Relaxed structures: Si0.09375Ge0.90625/Si on Si0.25Ge0.75(001)

Each layer is strained to the substrate's lattice, and an alloy is one quasirandom cell.

A superlattice of the two layers (Ge42Si54), relaxed in r2SCAN:
96
Lattice="7.9139 0 0 0 7.9139 0 0 0 32.8732" pbc="T T T"
Si 0.021 0.005 0.709
Ge 3.934 0.005 0.708
Ge 3.962 3.952 0.683
Ge 7.909 3.952 0.684
Si 1.952 0.002 2.077
Ge 5.963 0.028 2.1
Ge 5.936 3.929 2.124
Ge 1.979 3.956 2.1
Ge 1.974 1.947 3.488
Si 5.939 1.973 3.51
Ge 5.939 5.941 3.511
Ge 1.974 5.968 3.487
Ge 3.98 1.971 4.899
Ge 7.889 1.975 4.904
Ge 0.004 5.939 4.928
Ge 3.952 5.943 4.923
Ge 3.961 0.005 6.345
Ge 7.91 0.005 6.345
Ge 0 3.952 6.34
Ge 3.957 3.952 6.341
Ge 1.978 0.005 7.763
Ge 5.936 0 7.77
Ge 1.974 3.952 7.77
Ge 5.941 3.957 7.777
Ge 1.973 1.974 9.193
Ge 5.942 1.969 9.2
Ge 1.973 5.94 9.192
Ge 5.942 5.944 9.2
Ge 0.005 1.947 10.634
Ge 3.953 1.973 10.608
Ge 3.957 5.941 10.614
Ge 0.001 5.967 10.639
Si 0.022 0.004 12.047
Ge 3.933 0.004 12.048
Ge 3.961 3.953 12.025
Ge 7.91 3.953 12.026
Si 1.951 0.001 13.412
Ge 5.963 0.028 13.435
Ge 1.978 3.957 13.436
Ge 5.936 3.929 13.46
Ge 1.973 1.946 14.822
Si 5.94 1.972 14.845
Ge 5.94 5.942 14.845
Ge 1.973 5.969 14.821
Ge 3.98 1.966 16.233
Ge 7.89 1.973 16.243
Ge 0.004 5.941 16.268
Ge 3.952 5.947 16.258
Si 3.961 0.005 17.63
Si 7.909 0.005 17.632
Si 0.001 3.952 17.62
Si 3.955 3.952 17.608
Si 1.979 0.006 18.942
Si 1.981 3.951 18.936
Si 5.933 3.957 18.935
Si 5.935 0 18.951
Si 1.979 1.98 20.273
Si 5.934 1.982 20.27
Si 1.979 5.934 20.262
Si 5.934 5.932 20.269
Si -0.001 1.98 21.597
Si 3.957 1.98 21.598
Si 0.001 5.934 21.593
Si 3.955 5.934 21.595
Si 0 -0.001 22.922
Si 3.957 -0.001 22.923
Si 0 3.958 22.924
Si 3.956 3.958 22.924
Si 5.935 0 24.25
Si 5.935 3.957 24.25
Si 1.978 0 24.251
Si 1.978 3.957 24.251
Si 1.979 1.979 25.578
Si 5.935 1.979 25.577
Si 1.979 5.935 25.578
Si 5.935 5.935 25.577
Si 0 1.98 26.904
Si 3.957 1.98 26.907
Si -0.001 5.934 26.903
Si 3.958 5.933 26.906
Si 3.959 3.958 28.24
Si 7.913 3.958 28.234
Si 0.001 7.913 28.228
Si 3.957 7.913 28.23
Si 5.936 -0.001 29.553
Si 1.975 3.959 29.563
Si 5.939 3.957 29.571
Si 1.978 7.912 29.555
Si 1.974 1.974 30.881
Si 5.94 1.968 30.889
Si 1.974 5.939 30.892
Si 5.94 5.945 30.892
Si 0.005 1.951 32.215
Si 3.953 1.973 32.193
Si 3.959 5.941 32.203
Si 7.913 5.963 32.225
